Relaxed point defects in ZrLu2O5 (C2/c)

Each is one defect in a periodic cell, named by the atoms that it adds and removes. Nearby atoms may have rearranged, and its site needn't be the most stable one. Unless it was free, the lattice is the bulk crystal's, which may come from another functional.

One O vacancy (Lu20O49Zr10, charge +1, atomic moments summing to 0.4 μB), loosely relaxed in r2SCAN:
79
Lattice="-5.7057 8.2097 0.2574 8.8231 0 6.6143 8.2939 2.7366 -7.3866" pbc="T T T"
O 7.323 4.549 -6.985
Lu 6.022 5.428 -5.469
Lu 3.53 8.212 -5.502
O 1.938 9.919 -5.354
O 5.334 3.559 -4.787
O 5.376 9.008 -4.82
O 7.963 4.561 -4.227
O 2.281 7.293 -3.961
Zr 7.004 2.732 -3.824
O 11.732 3.654 -3.704
Zr 6.921 8.262 -3.684
O 6.016 6.402 -3.489
O 0.316 9.14 -3.195
O 8.64 7.359 -2.958
O 8.656 1.911 -2.877
O 2.932 4.663 -2.589
Lu 13.656 2.761 -2.433
O 12.059 6.499 -2.309
Lu 7.934 5.466 -2.197
Lu 10.453 8.183 -2.193
Lu 10.463 2.748 -2.147
O 6.359 3.768 -2.049
O 6.34 9.258 -2.013
Lu 2.224 2.751 -1.92
Lu 4.772 5.468 -1.902
Lu 2.238 8.215 -1.94
O 0.648 6.523 -1.82
Lu -0.959 8.245 -1.66
O 9.759 4.659 -1.503
O 9.754 10.097 -1.485
O 4.051 1.927 -1.22
O 4.058 7.385 -1.237
O 12.388 3.66 -0.896
O -1.646 4.628 -0.859
O 6.68 6.42 -0.658
Zr 11.412 5.484 -0.546
Zr 11.396 10.922 -0.522
O 0.985 9.132 -0.385
Zr 5.718 2.739 -0.258
O 0.974 3.662 -0.329
O 10.418 7.283 -0.157
Zr 5.659 8.196 -0.19
O 10.411 1.82 -0.125
Zr 0.081 5.534 -0.141
O 4.736 4.556 0.121
O 13.047 6.294 0.444
O -0.951 7.275 0.359
O 7.359 3.569 0.707
O 7.334 9.04 0.708
O 1.66 0.792 0.966
O 1.64 6.281 0.975
Lu 12.329 2.737 1.126
O 10.755 4.437 1.253
Lu 9.161 2.73 1.433
Lu 6.655 5.478 1.382
Lu 9.169 8.228 1.384
O 5.073 1.697 1.522
O 5.051 7.173 1.54
Lu 0.982 2.668 1.64
Lu 0.938 8.205 1.649
Lu 3.475 5.467 1.672
Lu -2.204 8.195 1.911
O 8.476 6.313 2.073
O 2.776 3.55 2.335
O 2.76 9.025 2.354
O 11.088 1.81 2.684
O 5.408 4.546 2.933
Zr 10.146 5.471 2.973
O -0.331 7.265 3.192
Zr 4.424 2.731 3.292
Zr 4.4 8.205 3.346
O 9.135 3.686 3.457
O 3.427 6.39 3.689
O 6.07 1.919 4.284
O 6.058 7.365 4.283
O 9.463 1.036 4.845
Lu 7.885 2.735 5
Lu 5.367 5.447 4.968
O 4.088 6.391 6.478

One Lu vacancy (Lu19O50Zr10, charge -3), loosely relaxed in r2SCAN:
79
Lattice="-5.7057 8.2097 0.2574 8.8231 0 6.6143 8.2939 2.7366 -7.3866" pbc="T T T"
O 7.042 4.43 -7.197
O 4.3 6.276 -6.101
Lu 6.276 5.456 -5.47
Lu 3.564 8.222 -5.497
O 1.942 9.899 -5.328
O 5.344 3.564 -4.759
O 5.288 9.131 -4.665
O 7.897 4.488 -4.186
O 2.298 7.264 -3.942
Zr 7.008 2.744 -3.818
Zr 6.989 8.24 -3.799
O 11.751 3.66 -3.672
Zr 1.285 5.454 -3.515
O 6.037 6.412 -3.41
O 0.309 9.089 -3.168
O 8.646 1.902 -2.807
O 8.618 7.421 -2.798
O 2.942 4.596 -2.584
Lu 13.71 2.775 -2.42
Lu 7.974 5.464 -2.257
O 12.11 6.487 -2.252
Lu 10.494 2.735 -2.171
Lu 10.486 8.19 -2.147
O 6.341 3.759 -2.015
O 6.364 9.268 -1.994
Lu 2.206 2.673 -1.859
Lu 4.781 5.445 -1.921
Lu 2.231 8.191 -1.919
O 0.658 6.505 -1.783
Lu -0.934 8.158 -1.607
O 9.792 4.65 -1.468
O 9.757 10.042 -1.47
O 4.082 1.899 -1.245
O 4.068 7.366 -1.229
O -1.674 4.692 -0.976
O 12.411 3.649 -0.874
O 6.705 6.392 -0.65
O 0.864 3.709 -0.572
Zr 11.477 5.477 -0.478
O 0.993 9.144 -0.38
Zr 5.696 2.734 -0.255
Zr 5.727 8.205 -0.267
O 10.443 1.806 -0.143
O 10.446 7.253 -0.113
Zr 0.007 0.085 0.043
O 4.728 4.558 0.116
Zr 0.017 5.365 0.096
O -0.969 7.308 0.413
O 7.357 3.578 0.691
O 7.356 9.027 0.749
O 1.718 0.668 0.751
O 1.654 6.332 0.945
Lu 12.365 2.751 1.155
O 10.788 4.439 1.279
Lu 9.182 2.756 1.367
Lu 6.645 5.484 1.381
Lu 9.203 8.213 1.419
O 5.05 1.722 1.503
O 5.081 7.189 1.518
Lu 0.907 8.217 1.643
Lu 3.44 5.447 1.665
O -0.854 4.618 1.786
Lu -2.266 8.264 1.923
O 8.479 6.295 2.082
O 2.775 9.036 2.264
O 2.829 3.631 2.403
O 11.087 1.823 2.676
O 5.436 4.572 2.937
O -0.275 7.29 3.222
Zr 4.335 2.768 3.282
O 9.094 3.665 3.346
Zr 4.39 8.219 3.287
O 3.421 6.413 3.675
O 6.089 1.888 4.17
O 6.047 7.408 4.27
O 9.413 1.033 4.768
Lu 7.849 2.774 4.938
Lu 5.337 5.488 4.943
O 4.052 6.35 6.475

One Lu vacancy (Lu19O50Zr10, charge -2, atomic moments summing to 0.9 μB), loosely relaxed in r2SCAN:
79
Lattice="-5.7057 8.2097 0.2574 8.8231 0 6.6143 8.2939 2.7366 -7.3866" pbc="T T T"
Zr 8.244 2.813 -7.355
O 7.041 4.44 -7.195
O 4.299 6.287 -6.107
Lu 6.261 5.466 -5.454
Lu 3.564 8.218 -5.474
O 1.941 9.906 -5.336
O 5.345 3.568 -4.765
O 5.291 9.14 -4.668
O 7.898 4.491 -4.194
O 2.299 7.266 -3.941
Zr 7.005 2.749 -3.814
Zr 6.981 8.234 -3.8
O 11.751 3.665 -3.675
Zr 1.287 5.457 -3.512
O 6.03 6.415 -3.408
O 0.311 9.092 -3.171
O 8.644 1.9 -2.812
O 8.623 7.418 -2.811
O 2.939 4.595 -2.579
Lu 13.694 2.756 -2.414
Lu 7.968 5.458 -2.258
O 12.108 6.499 -2.262
Lu 10.482 2.742 -2.166
Lu 10.48 8.17 -2.163
O 6.34 3.76 -2.015
O 6.363 9.272 -1.998
Lu 2.213 2.676 -1.866
Lu 4.777 5.446 -1.918
Lu 2.231 8.188 -1.916
O 0.655 6.502 -1.779
Lu -0.929 8.16 -1.614
O 9.794 4.663 -1.47
O 9.759 10.034 -1.481
O 4.075 1.891 -1.229
O 4.065 7.364 -1.219
O -1.673 4.692 -0.993
O 12.411 3.654 -0.876
O 6.708 6.392 -0.652
O 0.853 3.69 -0.567
Zr 11.477 5.475 -0.472
O 0.991 9.141 -0.377
Zr 5.7 2.734 -0.26
Zr 5.727 8.204 -0.267
O 10.447 1.807 -0.143
O 10.466 7.281 -0.122
O 4.728 4.556 0.12
Zr 0.007 5.37 0.09
O -0.967 7.304 0.412
O 1.714 0.648 0.742
O 7.354 3.574 0.696
O 7.358 9.03 0.741
O 1.656 6.314 0.951
Lu 12.364 2.75 1.158
O 10.79 4.444 1.277
Lu 9.184 2.756 1.364
Lu 6.654 5.487 1.367
Lu 9.198 8.214 1.42
O 5.06 1.717 1.517
O 5.077 7.184 1.523
Lu 3.456 5.473 1.65
Lu 0.916 8.21 1.638
O -0.86 4.621 1.779
Lu -2.242 8.252 1.927
O 8.484 6.295 2.075
O 2.774 9.035 2.274
O 2.843 3.623 2.396
O 11.089 1.819 2.681
O 5.426 4.564 2.931
O -0.284 7.295 3.22
Zr 4.365 2.747 3.297
O 9.095 3.665 3.343
Zr 4.392 8.224 3.292
O 3.429 6.399 3.679
O 6.082 1.894 4.202
O 6.043 7.407 4.279
O 9.409 1.03 4.778
Lu 7.866 2.783 4.932
Lu 5.339 5.491 4.937
O 4.072 6.382 6.493

One Zr vacancy (Lu20O50Zr9, charge -4), loosely relaxed in r2SCAN:
79
Lattice="-5.7057 8.2097 0.2574 8.8231 0 6.6143 8.2939 2.7366 -7.3866" pbc="T T T"
O 7.251 4.811 -6.935
Lu 3.511 8.347 -5.561
Lu 6.052 5.53 -5.418
O 1.91 9.795 -5.169
O 5.337 3.603 -4.718
O 5.353 9.03 -4.735
O 8.046 4.522 -4.176
Zr 7.049 2.709 -3.902
O 2.29 7.255 -3.944
Zr 7.071 8.229 -3.772
O 11.676 3.647 -3.723
Zr 1.295 5.467 -3.562
O 6.09 6.409 -3.371
O 0.293 9.117 -3.15
O 8.637 1.912 -2.781
O 8.703 7.409 -2.81
O 2.956 4.626 -2.605
Lu 13.636 2.762 -2.406
O 12.089 6.388 -2.32
Lu 7.98 5.494 -2.192
Lu 10.473 2.727 -2.145
O 6.386 3.789 -2.009
Lu 10.499 8.461 -1.969
O 6.331 9.247 -2.01
Lu 2.243 2.681 -1.898
Lu 4.784 5.44 -1.906
Lu 2.227 8.181 -1.948
O 0.658 6.503 -1.785
Lu -0.95 8.163 -1.653
O 9.752 4.615 -1.439
O 4.144 1.926 -1.323
O 4.056 7.36 -1.243
O 9.416 9.985 -1.236
O -1.599 4.653 -1.041
O 12.357 3.658 -0.879
O 6.702 6.404 -0.62
Zr 11.425 5.518 -0.534
O 1.039 3.704 -0.4
O 1.012 9.132 -0.378
Zr 5.738 2.733 -0.294
Zr 5.678 8.206 -0.219
O 10.403 1.807 -0.133
O 10.372 7.234 -0.113
Zr -0.013 5.42 0.023
O 4.712 4.536 0.107
O -0.943 7.281 0.367
O 13.012 6.286 0.529
O 2.003 0.963 0.719
O 7.359 3.58 0.731
O 7.272 9.014 0.81
O 1.66 6.324 0.927
Lu 12.365 2.775 1.141
O 10.756 4.434 1.274
Lu 9.187 2.757 1.436
Lu 6.63 5.5 1.392
Lu 9.171 8.255 1.389
O 5.081 1.693 1.497
Lu 0.91 2.483 1.458
O 5.028 7.15 1.496
Lu 0.941 8.212 1.634
Lu 3.434 5.447 1.679
O -0.68 4.553 1.808
Lu -2.221 8.178 1.893
O 8.457 6.312 2.096
O 2.709 3.531 2.296
O 2.777 9.026 2.269
O 11.121 1.821 2.64
O 5.324 4.532 2.857
O -0.265 7.294 3.21
Zr 4.342 2.714 3.26
O 9.123 3.681 3.433
Zr 4.365 8.23 3.39
O 3.368 6.417 3.666
O 6.058 1.912 4.223
O 6.076 7.337 4.209
O 9.503 1.144 4.657
Lu 5.363 5.409 4.905
Lu 7.9 2.591 5.051
O 4.161 6.126 6.424

One Zr vacancy (Lu20O50Zr9, charge -3, atomic moments summing to 0.9 μB), relaxed in r2SCAN:
79
Lattice="-5.7057 8.2097 0.2574 8.8231 0 6.6143 8.2939 2.7366 -7.3866" pbc="T T T"
O 7.258 4.794 -6.943
Lu 3.5 8.344 -5.531
Lu 6.034 5.531 -5.411
O 1.896 9.801 -5.186
O 5.339 3.605 -4.736
O 5.359 9.027 -4.738
O 8.032 4.528 -4.184
Zr 7.04 2.704 -3.901
O 2.292 7.259 -3.938
Zr 7.068 8.218 -3.773
O 11.684 3.646 -3.718
Zr 1.295 5.469 -3.563
O 6.082 6.411 -3.377
O 0.287 9.121 -3.146
O 8.637 1.908 -2.795
O 8.702 7.422 -2.793
O 2.956 4.632 -2.608
Lu 13.612 2.776 -2.425
O 12.072 6.422 -2.323
Lu 7.974 5.488 -2.188
Lu 10.464 2.724 -2.143
O 6.378 3.787 -2.014
Lu 10.516 8.429 -1.991
O 6.344 9.251 -2.014
Lu 2.246 2.689 -1.915
Lu 4.781 5.445 -1.899
Lu 2.226 8.182 -1.938
O 0.655 6.497 -1.78
Lu -0.947 8.166 -1.644
O 9.755 4.62 -1.446
O 4.123 1.915 -1.297
O 9.455 10.019 -1.265
O 4.059 7.366 -1.238
O -1.602 4.629 -1.027
O 12.364 3.671 -0.886
O 6.703 6.404 -0.622
Zr 11.417 5.519 -0.529
O 1.031 3.687 -0.399
O 1.003 9.129 -0.375
Zr 5.732 2.735 -0.294
Zr 5.682 8.205 -0.218
O 10.411 1.81 -0.136
O 10.382 7.253 -0.114
Zr -0.004 5.421 0.017
O 4.71 4.535 0.11
O -0.951 7.269 0.375
O 13.015 6.31 0.516
O 1.96 0.924 0.749
O 7.356 3.574 0.726
O 7.292 9.024 0.786
O 1.659 6.319 0.933
Lu 12.361 2.773 1.133
O 10.758 4.442 1.268
Lu 9.187 2.756 1.427
Lu 6.632 5.495 1.386
Lu 9.168 8.248 1.406
O 5.069 1.688 1.502
Lu 0.897 2.513 1.479
O 5.036 7.153 1.502
Lu 0.95 8.214 1.632
Lu 3.44 5.452 1.675
O -0.659 4.518 1.811
Lu -2.199 8.165 1.913
O 8.457 6.306 2.097
O 2.711 3.519 2.281
O 2.777 9.03 2.284
O 11.127 1.818 2.635
O 5.332 4.528 2.865
O -0.272 7.294 3.205
Zr 4.345 2.721 3.261
O 9.121 3.679 3.426
Zr 4.374 8.236 3.389
O 3.382 6.412 3.672
O 6.054 1.913 4.226
O 6.075 7.334 4.224
O 9.517 1.139 4.674
Lu 5.379 5.409 4.898
Lu 7.912 2.595 5.019
O 4.156 6.145 6.431

One interstitial O atom (Lu20O51Zr10, charge -2), relaxed in r2SCAN:
81
Lattice="-5.7057 8.2097 0.2574 8.8231 0 6.6143 8.2939 2.7366 -7.3866" pbc="T T T"
O 7.303 4.506 -7.023
Lu 6.052 5.438 -5.49
Lu 3.494 8.195 -5.455
O 1.944 9.885 -5.346
O 5.365 3.489 -4.843
O 5.318 9.045 -4.79
O 8.057 4.446 -4.203
O 2.273 7.263 -3.901
Zr 6.993 2.68 -3.8
O 11.683 3.728 -3.704
Zr 1.294 5.478 -3.501
O 6.105 6.176 -3.471
Zr 6.68 8.188 -3.507
O 0.269 9.11 -3.219
O 8.609 1.904 -2.781
O 8.542 7.384 -2.81
O 2.965 4.64 -2.576
Lu 13.705 2.796 -2.46
O 12.023 6.502 -2.31
O 4.747 7.882 -2.253
Lu 10.482 2.705 -2.165
Lu 7.918 5.415 -2.213
Lu 10.42 8.181 -2.214
O 6.335 3.731 -2.047
Lu 2.269 2.723 -1.889
O 6.542 9.434 -1.866
Lu 4.735 5.58 -1.818
Lu 2.46 8.097 -1.815
O 0.7 6.462 -1.72
Lu -0.855 8.152 -1.625
O 9.764 4.62 -1.481
O 9.8 10.12 -1.514
O 4.093 1.866 -1.227
O 12.415 3.699 -0.879
O -1.681 4.617 -0.937
O 6.647 6.375 -0.652
Zr 11.388 5.461 -0.5
O 0.978 3.655 -0.364
O 3.649 6.918 -0.364
O 1.034 9.07 -0.36
Zr 5.748 2.703 -0.287
Zr 5.547 8.147 -0.279
O 10.368 1.788 -0.142
O 10.402 7.287 -0.148
Zr -0.075 5.426 0.146
O 4.793 4.465 0.163
Zr -5.677 8.193 0.27
O -0.991 7.281 0.404
O 13.041 6.299 0.468
O 7.394 3.54 0.702
O 7.273 8.959 0.724
O 1.665 0.84 0.966
Lu 12.354 2.69 1.097
O 1.469 6.2 1.218
O 10.757 4.432 1.279
Lu 9.188 2.719 1.448
Lu 6.662 5.454 1.382
Lu 9.124 8.208 1.393
O 5.064 1.696 1.525
Lu 3.488 5.628 1.516
Lu 0.951 2.762 1.676
O 5.209 7.196 1.653
Lu 0.915 8.186 1.703
O -0.709 4.355 1.8
Lu -2.216 8.204 1.954
O 8.476 6.286 2.106
O 2.784 3.638 2.282
O 2.781 8.996 2.369
O 11.104 1.824 2.69
O 5.435 4.566 2.944
O -0.425 7.279 3.23
Zr 4.389 2.792 3.252
Zr 4.459 8.191 3.352
O 9.141 3.651 3.454
O 3.447 6.401 3.684
O 6.075 1.981 4.226
O 6.075 7.381 4.379
O 9.499 1.033 4.858
Lu 7.898 2.733 4.989
Lu 5.332 5.449 4.965
O 4.096 6.374 6.514

One interstitial O atom (Lu20O51Zr10, charge -1, atomic moments summing to 0.9 μB), loosely relaxed in r2SCAN:
81
Lattice="-5.7057 8.2097 0.2574 8.8231 0 6.6143 8.2939 2.7366 -7.3866" pbc="T T T"
Zr 2.605 10.933 -7.1
O 7.316 4.527 -6.999
Lu 6.058 5.456 -5.463
Lu 3.52 8.195 -5.451
O 1.944 9.893 -5.333
O 5.351 3.523 -4.824
O 5.336 9.04 -4.734
O 8.006 4.496 -4.202
O 2.253 7.271 -3.926
Zr 6.98 2.707 -3.808
O 11.718 3.684 -3.696
Zr 6.958 8.196 -3.725
Zr 1.294 5.47 -3.534
O 6.092 6.299 -3.449
O 0.295 9.108 -3.19
O 8.59 1.937 -2.786
O 8.652 7.336 -2.848
O 2.957 4.644 -2.583
Lu 13.678 2.749 -2.431
O 12.049 6.489 -2.295
Lu 10.484 2.679 -2.178
Lu 7.923 5.42 -2.183
Lu 10.472 8.184 -2.169
O 6.308 3.759 -2.048
O 4.509 7.834 -2.048
O 6.495 9.303 -1.982
Lu 2.251 2.73 -1.898
Lu 2.312 8.155 -1.866
Lu 4.737 5.551 -1.834
O 0.661 6.468 -1.743
Lu -0.908 8.172 -1.622
O 9.771 4.603 -1.489
O 9.79 10.109 -1.481
O 4.066 1.878 -1.214
O 12.403 3.661 -0.885
O -1.671 4.603 -0.924
O 6.633 6.378 -0.643
Zr 11.396 5.449 -0.508
O 0.981 3.653 -0.358
O 3.607 6.967 -0.419
O 0.991 9.094 -0.365
Zr 5.721 2.72 -0.276
Zr 5.592 8.161 -0.236
O 10.403 1.796 -0.136
O 10.416 7.27 -0.135
Zr -0.034 5.45 0.064
O 4.767 4.49 0.162
O -0.999 7.272 0.398
O 13.046 6.291 0.472
O 7.382 3.544 0.692
O 7.3 8.984 0.707
O 1.657 0.837 0.99
Lu 12.349 2.703 1.113
O 1.517 6.221 1.153
O 10.758 4.427 1.278
Lu 9.184 2.727 1.433
Lu 6.659 5.455 1.392
Lu 9.148 8.206 1.398
O 5.062 1.693 1.529
Lu 3.486 5.573 1.58
O 5.184 7.184 1.642
Lu 0.957 2.762 1.678
Lu 0.937 8.208 1.671
O -0.679 4.417 1.813
Lu -2.226 8.205 1.946
O 8.473 6.289 2.096
O 2.794 3.614 2.307
O 2.786 9.007 2.359
O 11.106 1.811 2.693
O 5.431 4.548 2.95
O -0.335 7.274 3.203
Zr 4.41 2.76 3.28
O 9.136 3.65 3.448
Zr 4.443 8.194 3.357
O 3.448 6.388 3.691
O 6.074 1.926 4.25
O 6.062 7.37 4.363
O 9.49 1.025 4.864
Lu 7.892 2.715 4.989
Lu 5.347 5.442 4.975
O 4.104 6.378 6.524

One interstitial Lu atom (Lu21O50Zr10, charge +2, atomic moments summing to 0.8 μB), loosely relaxed in r2SCAN:
81
Lattice="-5.7057 8.2097 0.2574 8.8231 0 6.6143 8.2939 2.7366 -7.3866" pbc="T T T"
O 7.37 4.585 -7.021
Lu 6.066 5.498 -5.519
Lu 3.538 8.228 -5.446
O 1.929 9.937 -5.34
O 5.373 9.036 -4.779
O 5.318 3.614 -4.742
O 7.993 4.578 -4.193
Zr 7.011 2.79 -3.862
O 2.256 7.288 -3.941
Zr 6.998 8.216 -3.78
O 11.759 3.626 -3.654
O 6.032 6.407 -3.504
O 0.342 9.155 -3.179
O 8.7 1.975 -2.939
O 8.642 7.392 -2.796
O 2.961 4.594 -2.605
Lu 13.654 2.675 -2.397
O 12.079 6.496 -2.254
Lu 8.014 5.459 -2.156
Lu 10.495 2.733 -2.133
Lu 4.949 5.35 -2.071
Lu 2.228 2.608 -1.965
O 6.413 3.725 -2.009
Lu 10.45 8.188 -2.048
Lu 2.213 8.37 -2.016
O 6.301 9.184 -2.011
O 0.75 6.468 -1.713
Lu -0.912 8.184 -1.656
O 9.788 4.626 -1.429
O 9.748 10.091 -1.384
O 4.066 1.87 -1.253
O 3.892 7.196 -1.231
O 12.403 3.63 -0.868
O -1.698 4.565 -0.92
Lu 2.475 5.517 -0.69
O 6.601 6.321 -0.664
Zr 11.451 5.469 -0.499
O 1.118 3.751 -0.38
O 0.978 9.15 -0.36
Zr 5.622 8.154 -0.264
O 10.355 1.744 -0.151
Zr 5.647 2.729 -0.216
O 10.419 7.247 -0.079
Zr 0.018 0.002 0.015
O 4.441 4.54 0.054
Zr -0.215 5.481 0.133
O -1.008 7.338 0.39
O 13.055 6.322 0.474
O 7.275 3.597 0.748
O 7.268 8.957 0.712
O 1.654 0.844 0.973
Lu 12.353 2.711 1.128
O 1.665 6.24 1.173
O 10.766 4.411 1.272
Lu 9.131 2.744 1.379
Lu 6.64 5.521 1.423
Lu 9.165 8.256 1.399
O 4.989 7.129 1.538
O 5.053 1.706 1.556
Lu 0.957 2.749 1.648
Lu 0.937 8.232 1.687
O -0.649 4.407 1.836
Lu 3.522 5.399 2.027
Lu -2.251 8.224 1.954
O 8.457 0.85 2.125
O 8.444 6.344 2.122
O 2.759 3.487 2.473
O 11.089 1.79 2.645
Zr 10.1 5.47 2.948
O 5.388 4.537 2.965
O -0.31 7.271 3.206
Zr 4.414 8.212 3.301
Zr 4.442 2.668 3.388
O 9.135 3.672 3.412
O 3.448 6.437 3.865
O 6.09 1.833 4.298
O 6.077 7.374 4.261
O 9.479 1.025 4.833
Lu 7.889 2.706 4.933
Lu 5.34 5.484 5.01
O 4.111 6.398 6.556

One interstitial Zr atom (Lu20O50Zr11, charge +4), loosely relaxed in r2SCAN:
81
Lattice="-5.7057 8.2097 0.2574 8.8231 0 6.6143 8.2939 2.7366 -7.3866" pbc="T T T"
O 7.399 4.576 -7.036
Lu 6.124 5.449 -5.505
Lu 3.55 8.181 -5.473
O 1.994 9.906 -5.373
O 5.434 3.57 -4.824
O 5.36 9.107 -4.823
O 8.053 4.586 -4.238
O 2.421 7.257 -3.872
Zr 7.093 2.735 -3.849
O 11.755 3.689 -3.795
Zr 6.746 8.245 -3.724
Zr 1.404 5.446 -3.587
O 5.999 6.415 -3.499
O 0.377 9.162 -3.165
O 8.674 7.461 -2.75
O 3.009 4.563 -2.634
O 3.014 10.096 -2.621
Lu 13.692 2.784 -2.491
O 12.027 6.518 -2.347
Lu 10.501 2.77 -2.182
Lu 8.003 5.452 -2.179
O 6.411 3.794 -2.08
Lu 4.797 5.437 -1.98
O 6.341 9.267 -2.036
Lu 2.281 2.683 -1.941
Lu 2.326 8.183 -1.892
O 0.734 6.502 -1.785
Lu 10.556 8.159 -1.771
Lu -0.926 8.18 -1.708
O 9.833 4.68 -1.48
O 9.786 10.141 -1.507
O 4.11 1.874 -1.243
O -1.611 4.635 -0.984
O 4.03 7.199 -0.985
O 12.469 3.618 -0.906
O 6.733 6.388 -0.652
Zr 11.529 5.393 -0.496
Zr 5.786 2.724 -0.376
O 1.008 3.668 -0.445
O 1.041 9.154 -0.424
O 10.471 1.79 -0.178
Zr 5.751 8.208 -0.231
Zr 0.026 5.471 -0.146
O 4.733 4.525 0.055
O 10.507 7.198 0.055
O -0.879 7.286 0.347
O 13.163 6.326 0.375
O 7.394 3.543 0.677
O 7.377 8.984 0.736
O 1.73 0.808 0.825
O 1.81 6.336 0.965
Lu 12.424 2.71 1.154
O 10.857 4.411 1.255
Lu 9.241 2.736 1.368
Lu 6.827 5.465 1.371
Zr 3.757 5.635 1.356
O 5.066 1.753 1.474
Lu 0.989 2.648 1.5
Lu 9.2 8.231 1.497
O 5.136 7.135 1.551
Lu 0.957 8.372 1.561
Lu -2.181 8.249 1.807
O -0.405 4.549 1.861
O 2.692 3.873 2.208
O 8.543 6.324 2.17
O 2.796 9.045 2.308
O 11.122 1.744 2.653
O 5.32 4.635 2.787
Lu 1.304 5.498 2.9
Zr 4.398 2.786 3.236
O -0.153 7.165 3.154
O 9.182 3.662 3.392
Zr 4.392 8.224 3.353
O 3.25 6.344 3.482
O 6.028 1.997 4.202
O 6.02 7.344 4.292
O 9.456 1.009 4.801
Lu 7.924 2.718 4.894
Lu 5.38 5.412 4.918
O 4.093 6.363 6.444
Zr 3.129 8.205 6.86

One interstitial Zr atom (Lu20O50Zr11, charge +3, atomic moments summing to 0.8 μB), loosely relaxed in r2SCAN:
81
Lattice="-5.7057 8.2097 0.2574 8.8231 0 6.6143 8.2939 2.7366 -7.3866" pbc="T T T"
O 7.41 4.563 -7.033
Lu 6.138 5.483 -5.515
Lu 3.551 8.193 -5.475
O 1.992 9.914 -5.371
O 5.425 3.595 -4.838
O 5.365 9.083 -4.794
O 8.054 4.58 -4.234
Zr 7.062 2.753 -3.859
O 2.365 7.277 -3.913
O 11.778 3.653 -3.765
Zr 6.787 8.223 -3.697
Zr 1.386 5.458 -3.61
O 6.032 6.384 -3.49
O 0.351 9.168 -3.188
O 8.696 1.922 -2.885
O 8.686 7.456 -2.746
O 2.998 4.6 -2.643
Lu 13.699 2.754 -2.474
O 12.064 6.502 -2.327
Lu 10.497 2.753 -2.172
Lu 7.999 5.452 -2.178
O 6.396 3.795 -2.077
Lu 2.283 2.707 -1.959
O 6.376 9.291 -2.022
Lu 4.786 5.47 -1.95
Lu 2.297 8.218 -1.938
O 0.712 6.509 -1.818
Lu 10.568 8.173 -1.831
Lu -0.932 8.185 -1.71
O 9.837 4.674 -1.49
O 9.795 10.135 -1.481
O 4.092 1.869 -1.245
O 4.119 7.378 -1.227
O -1.589 4.613 -0.976
O 12.475 3.632 -0.904
O 6.723 6.397 -0.655
Zr 11.521 5.408 -0.502
Zr 5.748 2.751 -0.359
O 1.029 3.655 -0.431
O 1.02 9.172 -0.441
O 10.473 1.818 -0.156
Zr 0.064 5.471 -0.165
Zr 5.734 8.219 -0.221
O 10.509 7.205 0.019
O 4.698 4.53 0.059
Zr -5.676 8.197 0.243
O -0.88 7.271 0.336
O 13.159 6.334 0.386
O 7.382 3.554 0.677
O 7.395 9.016 0.713
O 1.744 0.766 0.865
O 1.823 6.352 0.911
Lu 12.418 2.722 1.142
O 10.845 4.42 1.252
Lu 9.229 2.753 1.377
Lu 6.776 5.478 1.351
O 5.07 1.741 1.487
Lu 0.989 2.61 1.508
O 5.099 7.166 1.534
Lu 9.207 8.23 1.463
Lu 0.975 8.359 1.535
Zr 3.735 5.529 1.571
O -0.44 4.517 1.842
Lu -2.154 8.208 1.837
O 8.524 6.318 2.126
O 2.68 3.756 2.296
O 2.782 9.069 2.335
O 11.125 1.751 2.653
O 5.34 4.618 2.836
Lu 1.283 5.478 2.825
O -0.152 7.179 3.138
Zr 4.407 2.736 3.273
Zr 4.398 8.217 3.328
O 9.183 3.667 3.401
O 3.23 6.34 3.579
O 6.047 1.97 4.227
O 6.024 7.327 4.277
O 9.482 1.01 4.809
Lu 7.938 2.697 4.9
Lu 5.404 5.399 4.955
O 4.114 6.361 6.46

O in place of one Lu atom (Lu19O51Zr10, charge +1), loosely relaxed in r2SCAN:
80
Lattice="-5.7057 8.2097 0.2574 8.8231 0 6.6143 8.2939 2.7366 -7.3866" pbc="T T T"
O 7.086 4.449 -7.176
Lu 6.215 5.474 -5.487
Lu 3.566 8.206 -5.487
O 1.991 9.95 -5.33
O 5.363 3.579 -4.786
O 5.273 9.173 -4.682
O 7.905 4.538 -4.194
O 2.284 7.286 -3.948
Zr 6.992 2.754 -3.795
Zr 6.946 8.223 -3.822
O 11.724 3.689 -3.688
Zr 1.297 5.484 -3.525
O 6.017 6.421 -3.429
O 0.299 9.124 -3.183
O 8.627 1.92 -2.814
O 8.618 7.448 -2.838
O 2.963 4.613 -2.621
Lu 13.643 2.681 -2.377
O 12.021 6.492 -2.367
Lu 10.449 2.751 -2.152
Lu 7.954 5.488 -2.227
Lu 10.462 8.162 -2.151
O 6.341 3.768 -2.011
O 6.34 9.267 -2.01
Lu 2.275 2.712 -1.928
Lu 4.77 5.466 -1.911
Lu 2.241 8.204 -1.917
O 0.664 6.499 -1.774
Lu -0.94 8.144 -1.661
O 9.772 4.681 -1.474
O 9.784 10.074 -1.45
O 4.048 1.84 -1.176
O 4.052 7.362 -1.204
O 12.396 3.659 -0.894
Zr 16.983 2.767 -0.749
O 6.679 6.381 -0.628
O 0.901 3.671 -0.549
Zr 11.443 5.466 -0.472
O 0.998 9.13 -0.363
Zr 5.721 2.72 -0.266
Zr 5.705 8.221 -0.264
O 10.427 1.814 -0.131
O 10.499 7.32 -0.123
O 4.671 4.521 0.115
Zr -0.044 5.423 0.073
O 13.13 6.31 0.414
O -0.992 7.292 0.38
O 7.364 9.038 0.705
O 7.321 3.567 0.753
O 1.625 6.271 0.995
O 1.775 1.334 1.086
Lu 12.374 2.751 1.152
O 10.785 4.446 1.267
Lu 9.176 2.755 1.389
Lu 6.646 5.495 1.392
Lu 9.194 8.215 1.42
O 5.082 1.705 1.544
O 1.491 2.615 1.535
O 5.001 7.164 1.516
Lu 3.484 5.534 1.628
Lu 0.959 8.209 1.643
O -0.866 4.62 1.756
O 2.59 3.242 2.024
Lu -2.165 8.219 1.951
O 8.461 0.852 2.126
O 8.485 6.299 2.069
O 11.107 1.787 2.676
O 5.254 4.532 2.868
O -0.369 7.349 3.181
Zr 4.401 8.214 3.33
Zr 4.537 2.651 3.358
O 9.151 3.655 3.396
O 3.388 6.378 3.683
O 6.067 7.325 4.203
O 6.085 1.86 4.252
O 9.53 1.003 4.895
Lu 7.919 2.753 4.948
Lu 5.322 5.47 4.96
O 7.168 4.658 5.563
O 4.204 6.528 6.547
